Relaxed crystal structures

Ba10N5BrCl4 (R-3m), relaxed in r2SCAN+rVV10:
{"group": "R-3m", "cell": {"a": 4.082, "c": 114.639}, "sites": [["Ba", "6c", 0, 0, 0.0533], ["Ba", "6c", 0, 0, 0.145], ["Ba", "6c", 0, 0, 0.2544], ["Ba", "6c", 0, 0, 0.3462], ["Ba", "6c", 0, 0, 0.4527], ["N", "3a", 0, 0, 0], ["N", "6c", 0, 0, 0.2012], ["N", "6c", 0, 0, 0.3994], ["Br", "3b", 0, 0, 0.5], ["Cl", "6c", 0, 0, 0.0991], ["Cl", "6c", 0, 0, 0.3003]]}

Tl2Ba2O3 (R-3m), relaxed in r2SCAN+rVV10:
{"group": "R-3m", "cell": {"a": 3.803, "c": 36.717}, "sites": [["Ba", "6c", 0, 0, 0.2889], ["Tl", "6c", 0, 0, 0.1258], ["O", "3a", 0, 0, 0], ["O", "6c", 0, 0, 0.4197]]}

Tl4Ba3O5 (P-3m1), relaxed in r2SCAN+rVV10:
{"group": "P-3m1", "cell": {"a": 3.778, "c": 21.432}, "sites": [["O", "1a", 0, 0, 0], ["Tl", "2d", "1/3", "2/3", 0.0651], ["Tl", "2d", "2/3", "1/3", 0.2068], ["O", "2c", 0, 0, 0.2746], ["Ba", "2d", "1/3", "2/3", 0.3471], ["O", "2d", "2/3", "1/3", 0.4236], ["Ba", "1b", 0, 0, 0.5]]}

BaAuTeF (P4/nmm), relaxed in r2SCAN+rVV10:
{"group": "P4/nmm", "origin": 2, "cell": {"a": 4.565, "c": 9.154}, "sites": [["Ba", "2c", 0.25, 0.25, 0.1513], ["Te", "2c", 0.25, 0.25, 0.6872], ["Au", "2b", 0.75, 0.25, 0.5], ["F", "2a", 0.75, 0.25, 0]]}

BaAuTeF (Cmce), relaxed in r2SCAN+rVV10:
{"group": "Cmce", "cell": {"a": 6.565, "b": 6.515, "c": 17.901}, "sites": [["Ba", "8f", 0, 0.2164, 0.1749], ["Au", "8d", 0.2118, 0, 0], ["Te", "8f", 0, 0.2098, 0.4082], ["F", "8e", 0.25, 0.4689, 0.25]]}

BaAuTeF (Cmme), relaxed in r2SCAN+rVV10:
{"group": "Cmme", "cell": {"a": 6.503, "b": 6.67, "c": 9.531}, "sites": [["Ba", "4g", 0, 0.25, 0.359], ["Au", "4c", 0, 0, 0], ["Te", "4g", 0, 0.25, 0.791], ["F", "4b", 0.25, 0, 0.5]]}

BaAuTeF (P21/m), relaxed in r2SCAN+rVV10:
{"group": "P2_1/m", "cell": {"a": 4.669, "b": 4.61, "c": 8.941, "beta": 93.25}, "sites": [["Ba", "2e", 0.2698, 0.25, 0.1494], ["Te", "2e", 0.2021, 0.25, 0.6829], ["Au", "2e", 0.6792, 0.25, 0.5104], ["F", "2e", 0.7521, 0.25, -0.0026]]}

Tl4Ba3O5 (R3m), relaxed in r2SCAN+rVV10:
{"group": "R3m", "cell": {"a": 3.69, "c": 66.1}, "sites": [["O", "3a", 0, 0, 0], ["Tl", "3a", 0, 0, 0.6883], ["Tl", "3a", 0, 0, 0.4027], ["O", "3a", 0, 0, 0.0918], ["Ba", "3a", 0, 0, 0.7827], ["O", "3a", 0, 0, 0.1413], ["Ba", "3a", 0, 0, 0.4997], ["O", "3a", 0, 0, 0.1916], ["Ba", "3a", 0, 0, 0.8835], ["O", "3a", 0, 0, 0.241], ["Tl", "3a", 0, 0, 0.5968], ["Tl", "3a", 0, 0, 0.3116]]}

Tl4Ba3O5 (R-3m), relaxed in r2SCAN+rVV10:
{"group": "R-3m", "cell": {"a": 3.721, "c": 65.322}, "sites": [["Ba", "3a", 0, 0, 0], ["O", "6c", 0, 0, 0.3575], ["Tl", "6c", 0, 0, 0.2866], ["Tl", "6c", 0, 0, 0.0943], ["O", "6c", 0, 0, 0.4502], ["Ba", "6c", 0, 0, 0.1921], ["O", "3b", 0, 0, 0.5]]}
